Relaxed structures from a DFT study of interstitial O in amorphous Ga-Zn oxide (Ga:Zn = 1:2)

They can include metastable forms and reference structures, such as a clean host or a free molecule. Learned potentials proposed many of the starting structures, and made any amorphous part.

A periodic cell (Ga24O85Zn48, charge -2), relaxed in r2SCAN:
157
Lattice="12.448 0 0 0 12.448 0 0 0 12.448" pbc="T T T"
Zn 12.371 10.412 0.013
Zn 6.132 10.505 0.01
O 6.565 12.436 0.142
Zn 8.855 2.715 0.212
Ga 11.57 4.405 0.218
O 11.361 12.061 0.195
Ga 8.438 12.219 0.22
Zn 6.291 4.283 0.305
O 10.658 5.968 0.327
Zn 9.33 8.967 0.301
Ga 8.853 5.788 0.4
Zn 4.771 7.337 0.461
O 2.839 0.063 0.602
Ga 2.461 1.953 0.67
O 10.73 2.873 0.654
Zn 11.975 1.4 0.879
Zn 11.896 7.407 0.855
O 2.932 7.519 0.927
O 7.036 2.632 0.969
O 5.725 9.021 1.148
O 0.627 4.931 1.224
O 6.009 6.013 1.233
Zn 5.626 1.158 1.381
Zn 2.214 10.838 1.415
O 4.137 2.274 1.475
Zn 7.151 7.696 1.59
O 9.047 11.999 1.896
O 1.131 2.138 2.085
O 8.702 8.663 2.091
O 0.348 10.662 2.127
O 8.598 5.301 2.186
Zn 10.91 11.506 2.196
O 12.428 7.788 2.663
O 3.571 10.746 2.734
Ga 1.04 3.97 2.816
Zn 2.569 7.239 2.771
Ga 4.966 9.598 2.763
Zn 7.359 2.537 2.909
Zn 6.774 5.377 2.962
Zn 4.19 3.226 3.134
O 11.501 0.722 3.172
O 6.483 0.802 3.158
O 9.221 2.566 3.164
O 2.755 4.593 3.172
Zn 7.702 11.74 3.232
Zn 9.768 4.398 3.447
O 4.338 7.978 3.428
Ga 12.432 9.459 3.462
O 6.423 10.365 3.524
Ga 0.776 1.149 3.675
O 6.045 3.772 3.744
O 10.659 10.056 3.712
O 11.805 4.579 3.824
Ga 9.245 8.697 3.782
Zn 3.493 12.175 3.983
Zn 11.938 6.523 4.134
O 7.03 6.936 4.11
Ga 10.058 1.337 4.163
O 3.927 1.687 4.386
O 1.714 6.828 4.47
O 10.094 7.239 4.545
O 1.599 12.251 4.523
O 1.143 2.744 4.557
Ga 5.402 7.409 4.837
O 9.047 12.366 4.82
Zn 5.685 0.975 4.915
Zn 2.846 5.33 4.952
O 0.66 9.479 5.199
O 8.385 9.466 5.22
O 8.612 4.435 5.304
Zn 8.44 6.367 5.352
Zn 6.437 10.307 5.441
Zn 9.917 10.754 5.441
Zn 12.106 3.512 5.517
O 4.644 5.894 5.517
O 4.763 11.721 5.505
Zn 6.793 3.693 5.573
O 10.698 2.154 5.685
Zn 2.708 2.355 5.735
Ga 1.22 7.858 5.956
O 5.479 8.736 6.059
Zn 1.001 11.297 6.112
O 6.952 1.738 6.163
O 12.148 6.846 6.311
Zn 10.584 7.917 6.525
Zn 8.332 0.44 6.604
O 2.919 4.159 6.568
Zn 9.55 3.42 6.733
O 8.744 7.269 7.048
Ga 3.733 12.112 6.975
Zn 3.926 9.133 7.088
O 10.323 9.792 7.077
O 7.404 11.148 7.051
O 2.6 1.087 7.151
Ga 4.499 5.067 7.156
O 2.554 10.687 7.215
O 5.883 3.919 7.304
O 2.463 7.875 7.262
Zn 8.229 9.184 7.298
O 11.976 12.11 7.283
O 0.009 3.035 7.361
Ga 11.474 1.468 7.735
O 9.509 1.486 7.862
Zn 6.034 2.089 7.917
O 10.111 4.769 7.942
Zn 1.621 3.909 8.033
O 5.055 0.374 8.147
Zn 11.805 5.772 8.132
Ga 11.289 10.709 8.361
Ga 6.154 11.334 8.409
O 5.007 9.954 8.507
O 1.155 5.68 8.628
O 4.157 6.119 8.581
Ga 9.158 6.237 8.552
Ga 2.475 6.891 8.944
Zn 2.839 1.086 9.079
O 10.696 7.127 9.113
Zn 1.834 10.221 9.127
O 7.969 9.069 9.296
O 12.437 9.635 9.267
O 7.619 5.941 9.448
Zn 8.648 1.201 9.55
O 11.781 1.532 9.63
O 7.015 2.282 9.635
O 2.216 2.865 9.569
O 10.112 11.404 9.643
O 7.283 11.969 9.748
O 2.641 8.547 9.927
O 2.269 11.908 9.909
Zn 7.221 4.174 10.074
Ga 8.522 10.585 10.093
Zn 4.548 9.17 10.181
Zn 4.717 5.941 10.43
Zn 11.692 8.099 10.415
Ga 0.61 2.584 10.509
Zn 7.314 7.583 10.466
Zn 6.121 0.881 10.808
O 4.231 1.217 10.803
Zn 10.996 0.298 10.888
Zn 3.845 3.142 10.918
O 2.82 6.209 10.936
O 5.415 4.266 10.991
O 5.423 7.654 11.028
O 0.09 4.287 11.067
O 4.648 10.726 11.309
Ga 3.343 12.009 11.376
O 9.112 1.03 11.48
O 0.552 7.087 11.698
O 8.253 4.395 11.805
Ga 2.113 8.092 11.765
Ga 1.599 5.19 11.903
O 8.271 10.463 11.936
O 0.937 1.57 11.964
O 8.188 7.41 12.228
O 11.119 8.949 12.155
O 1.744 9.882 12.201
O 2.647 3.692 12.288

A periodic cell (Ga24O85Zn48, charge -2), relaxed in HSE06:
157
Lattice="12.448 0 0 0 12.448 0 0 0 12.448" pbc="T T T"
Zn 12.372 10.402 0.037
Zn 6.124 10.511 0.003
O 6.563 12.441 0.131
Zn 8.856 2.721 0.198
Ga 11.575 4.408 0.217
O 11.372 12.063 0.206
Ga 8.429 12.217 0.213
Zn 6.295 4.295 0.296
O 10.658 5.96 0.34
Zn 9.32 8.968 0.295
Ga 8.857 5.788 0.406
Zn 4.778 7.347 0.463
O 2.835 0.063 0.586
O 10.732 2.88 0.64
Ga 2.454 1.948 0.674
Zn 11.973 1.408 0.881
Zn 11.895 7.403 0.858
O 2.938 7.511 0.923
O 7.035 2.64 0.96
O 0.632 4.918 1.22
O 6.013 6.019 1.236
O 5.729 9.031 1.153
Zn 5.632 1.168 1.377
Zn 2.225 10.838 1.409
O 4.127 2.265 1.475
Zn 7.153 7.703 1.576
O 9.042 11.988 1.881
O 1.126 2.134 2.09
O 8.711 8.648 2.09
O 0.356 10.662 2.135
O 8.597 5.302 2.186
Zn 10.911 11.515 2.2
O 12.424 7.794 2.67
O 3.586 10.753 2.725
Ga 1.035 3.965 2.817
Zn 2.584 7.247 2.773
Ga 4.975 9.605 2.768
Zn 7.359 2.543 2.896
Zn 6.774 5.383 2.964
Zn 4.186 3.214 3.134
O 11.498 0.721 3.187
O 6.484 0.809 3.152
O 9.22 2.566 3.159
O 2.743 4.579 3.184
Zn 7.701 11.753 3.225
O 4.344 7.989 3.429
Zn 9.761 4.394 3.453
Ga 12.433 9.461 3.463
O 6.428 10.372 3.526
Ga 0.773 1.145 3.674
O 6.046 3.773 3.738
O 10.662 10.052 3.707
O 11.815 4.579 3.822
Ga 9.255 8.693 3.773
Zn 3.489 12.162 3.999
Zn 11.946 6.522 4.136
O 7.016 6.925 4.128
Ga 10.053 1.344 4.162
O 3.928 1.685 4.393
O 1.719 6.84 4.473
O 10.094 7.237 4.539
O 1.597 12.255 4.525
O 1.141 2.73 4.554
Ga 5.391 7.405 4.84
O 9.051 12.372 4.818
Zn 5.685 0.974 4.909
Zn 2.834 5.33 4.953
O 8.395 9.449 5.214
O 0.661 9.484 5.196
O 8.605 4.443 5.311
Zn 8.437 6.377 5.358
Zn 6.445 10.289 5.441
Zn 9.907 10.748 5.427
Zn 12.108 3.484 5.512
O 4.625 5.901 5.522
O 4.766 11.723 5.51
Zn 6.788 3.695 5.569
O 10.674 2.172 5.675
Zn 2.706 2.347 5.735
Ga 1.222 7.869 5.955
O 5.469 8.734 6.051
Zn 1.014 11.302 6.118
O 6.953 1.74 6.159
O 12.15 6.868 6.311
Zn 10.578 7.929 6.495
Zn 8.337 0.449 6.596
O 2.906 4.156 6.569
Zn 9.556 3.434 6.735
O 7.416 11.143 7.045
Ga 3.748 12.111 6.983
Ga 4.483 5.062 7.15
O 8.759 7.271 7.055
Zn 3.928 9.135 7.094
O 10.327 9.802 7.072
O 2.618 1.081 7.154
O 2.564 10.695 7.222
O 5.86 3.916 7.291
O 2.454 7.887 7.267
Zn 8.248 9.185 7.309
O 11.984 12.113 7.3
O 0.006 3.011 7.361
Ga 11.476 1.461 7.765
O 9.522 1.475 7.867
Zn 6.039 2.09 7.91
O 10.12 4.778 7.942
Zn 1.606 3.908 8.036
O 5.074 0.363 8.14
Zn 11.805 5.808 8.139
Ga 11.287 10.71 8.36
Ga 6.167 11.328 8.396
O 5.023 9.951 8.505
O 1.155 5.684 8.62
O 4.143 6.112 8.572
Ga 9.169 6.239 8.554
Ga 2.471 6.892 8.939
Zn 2.8 1.082 9.079
O 10.69 7.123 9.141
Zn 1.829 10.215 9.134
O 7.974 9.076 9.302
O 12.431 9.637 9.264
O 7.63 5.94 9.44
Zn 8.648 1.204 9.551
O 7.022 2.286 9.626
O 2.2 2.86 9.571
O 10.118 11.394 9.649
O 11.78 1.533 9.65
O 7.289 11.967 9.735
O 2.641 8.536 9.933
O 2.267 11.903 9.915
Zn 7.216 4.181 10.08
Ga 8.524 10.59 10.093
Zn 4.545 9.172 10.178
Zn 4.705 5.947 10.419
Zn 11.694 8.107 10.427
Ga 0.606 2.587 10.522
Zn 7.315 7.576 10.461
Zn 6.121 0.877 10.787
O 4.234 1.216 10.79
Zn 10.992 0.285 10.898
Zn 3.844 3.137 10.918
O 2.811 6.203 10.938
O 5.409 4.274 10.986
O 5.423 7.653 11.025
O 0.093 4.287 11.072
O 4.643 10.727 11.305
Ga 3.352 12.018 11.367
O 9.111 1.024 11.481
O 0.552 7.085 11.704
O 8.253 4.404 11.806
Ga 2.111 8.081 11.769
Ga 1.602 5.181 11.906
O 8.267 10.466 11.929
O 0.934 1.575 11.972
O 8.192 7.403 12.226
O 11.116 8.948 12.171
O 1.74 9.862 12.212
O 2.643 3.679 12.282

A periodic cell (Ga24O84Zn48), relaxed in r2SCAN:
156
Lattice="12.448 0 0 0 12.448 0 0 0 12.448" pbc="T T T"
Zn 12.305 10.461 0.038
O 6.493 0.006 0.087
Zn 8.848 2.685 0.177
O 11.399 12.137 0.191
Ga 8.36 12.228 0.191
Zn 6.374 4.342 0.258
Ga 11.544 4.31 0.258
Zn 9.329 8.972 0.262
Ga 8.909 5.783 0.384
O 10.732 5.93 0.357
Zn 4.783 7.303 0.463
O 10.718 2.789 0.681
O 2.974 12.362 0.69
Ga 2.468 1.662 0.834
Zn 11.862 7.431 0.823
O 2.934 7.582 0.849
Zn 12.025 1.396 0.911
O 7.029 2.657 0.944
O 5.734 9.014 1.121
O 4.05 2.526 1.165
O 0.707 4.719 1.153
O 6.047 6.024 1.222
Zn 5.579 1.282 1.269
Zn 7.174 7.695 1.526
Zn 2.187 10.752 1.5
O 9.003 12.027 1.858
O 8.739 8.617 2.058
O 0.304 10.671 2.109
O 1.159 2.004 2.161
O 8.63 5.287 2.164
Zn 10.847 11.54 2.217
O -0.001 7.797 2.606
Zn 2.584 7.265 2.727
Ga 4.979 9.553 2.752
O 3.493 10.59 2.841
Zn 7.359 2.534 2.884
Ga 1.046 3.907 2.861
Zn 6.811 5.387 2.949
O 6.377 0.836 3.048
Zn 4.2 3.251 3.047
O 11.474 0.693 3.24
O 9.205 2.553 3.192
O 2.75 4.572 3.158
Zn 7.642 11.799 3.182
O 4.386 7.884 3.346
Ga 12.376 9.459 3.437
Zn 9.762 4.379 3.451
O 6.397 10.402 3.498
O 6.026 3.778 3.697
O 10.616 10.061 3.683
Ga 0.732 1.106 3.782
O 11.819 4.562 3.799
Ga 9.222 8.673 3.769
Zn 3.465 12.09 4.013
Zn 11.931 6.506 4.062
O 7.059 6.914 4.131
Ga 10.037 1.341 4.213
O 3.863 1.684 4.239
O 1.697 6.821 4.404
O 10.13 7.244 4.537
O 1.122 2.743 4.575
O 1.597 12.224 4.591
Zn 5.633 1.003 4.835
Ga 5.416 7.387 4.815
O 8.997 12.367 4.811
Zn 2.857 5.349 4.923
O 8.367 9.439 5.211
O 0.611 9.478 5.168
O 8.606 4.418 5.303
Zn 8.468 6.351 5.367
Zn 6.468 10.317 5.413
Zn 9.871 10.747 5.424
Zn 6.777 3.693 5.543
O 4.743 11.769 5.521
Zn 12.117 3.542 5.563
O 4.619 5.921 5.55
O 10.726 2.161 5.714
Zn 2.749 2.386 5.688
Ga 1.185 7.856 5.867
O 5.44 8.774 5.967
O 6.899 1.725 6.111
Zn 0.956 11.257 6.132
O 12.18 6.81 6.34
Zn 10.615 7.904 6.514
Zn 8.284 0.439 6.596
O 2.882 4.191 6.564
Zn 9.54 3.416 6.739
O 8.78 7.265 7.045
Zn 3.926 9.244 6.983
O 7.384 11.133 7.047
Ga 3.716 12.181 6.987
O 2.461 7.955 7.149
O 10.328 9.788 7.058
O 2.671 1.207 7.186
Ga 4.481 5.057 7.168
O 2.547 10.738 7.23
O 5.86 3.912 7.276
Zn 8.237 9.165 7.298
O 11.985 12.119 7.303
O 0.022 3.06 7.416
Ga 11.474 1.478 7.74
O 9.509 1.46 7.852
Zn 6.01 2.08 7.877
O 10.138 4.759 7.932
Zn 1.662 3.911 8.082
Zn 11.837 5.738 8.144
O 5.039 0.362 8.209
Ga 11.281 10.713 8.345
Ga 6.134 11.304 8.406
Ga 9.179 6.221 8.541
O 4.98 9.921 8.492
O 4.062 6.069 8.629
Ga 2.441 6.973 8.703
O 1.176 5.692 8.786
Zn 2.929 1.14 9.131
O 10.721 7.106 9.107
Zn 1.845 10.277 9.113
O 0.033 9.639 9.221
O 7.929 9.034 9.294
O 7.634 5.905 9.409
Zn 8.619 1.158 9.514
O 7.017 2.256 9.575
O 2.233 2.885 9.647
O 11.796 1.498 9.663
O 10.113 11.337 9.665
O 7.263 11.941 9.743
O 2.284 11.94 9.925
Zn 7.263 4.14 10.039
O 2.657 8.358 9.995
Zn 4.597 9.066 10.136
Ga 8.489 10.551 10.084
Zn 11.644 8.183 10.33
Zn 7.282 7.509 10.444
Ga 0.606 2.574 10.479
Zn 4.619 5.802 10.464
Zn 6.086 0.932 10.746
Zn 10.916 0.286 10.879
O 4.181 1.25 10.903
O 5.512 4.179 10.975
O 5.365 7.518 11.004
Zn 3.807 3.201 11.141
O 0.02 4.253 11.063
O 4.604 10.615 11.293
Ga 3.371 11.953 11.379
O 9.074 1.014 11.451
O 3.081 5.017 11.497
O 0.678 7.078 11.67
O 8.339 4.385 11.777
Ga 1.375 5.334 11.842
Ga 2.083 8.294 11.816
O 8.253 10.457 11.934
O 1.104 1.78 12.048
O 11.152 8.929 12.11
O 8.232 7.389 12.178
O 1.699 10.026 12.165
Zn 6.104 10.512 12.441
